Relaxed structures from a DFT study of a free-standing 0.56 nm diameter [100] nanowire of MoSi2 (I4/mmm); 6 atoms per repeat

They can include metastable forms, forms that only their symmetry keeps from distorting, and reference structures, such as a clean host or a free molecule. Many lattices were held, and may come from another functional.

A wire (2 Mo and 4 Si atoms), relaxed in PBEsol:
6
Lattice="3.2033 0 0 0 16 0 0 -8 13.8564" pbc="T F F"
Si 1.602 4.89 4.593
Mo 0 3.486 6.161
Mo 0 5.758 6.271
Si 1.602 2.068 7.571
Si 1.602 4.706 7.952
Si 0 3.093 9.021

A wire (2 Mo and 4 Si atoms), relaxed in r2SCAN:
6
Lattice="3.2033 0 0 0 16 0 0 -8 13.8564" pbc="T F F"
Si 1.602 4.903 4.583
Mo 0 3.484 6.173
Mo 0 5.771 6.254
Si 1.602 2.064 7.586
Si 1.602 4.69 7.958
Si 0 3.088 9.015
